Relaxed crystal structures

V2ReOs (Fm-3m), relaxed in r2SCAN:
{"group": "Fm-3m", "cell": {"a": 6.025}, "sites": [["V", "8c", 0.25, 0.25, 0.25], ["Re", "4a", 0, 0, 0], ["Os", "4b", 0.5, 0.5, 0.5]]}

V2TcRu (Fm-3m), relaxed in r2SCAN:
{"group": "Fm-3m", "cell": {"a": 5.997}, "sites": [["V", "8c", 0.25, 0.25, 0.25], ["Tc", "4a", 0, 0, 0], ["Ru", "4b", 0.5, 0.5, 0.5]]}

V2TcOs (Fm-3m), relaxed in r2SCAN:
{"group": "Fm-3m", "cell": {"a": 6.011}, "sites": [["V", "8c", 0.25, 0.25, 0.25], ["Tc", "4a", 0, 0, 0], ["Os", "4b", 0.5, 0.5, 0.5]]}

V2CrRe (Fm-3m), relaxed in r2SCAN:
{"group": "Fm-3m", "cell": {"a": 5.974}, "sites": [["V", "8c", 0.25, 0.25, 0.25], ["Cr", "4a", 0, 0, 0], ["Re", "4b", 0.5, 0.5, 0.5]]}
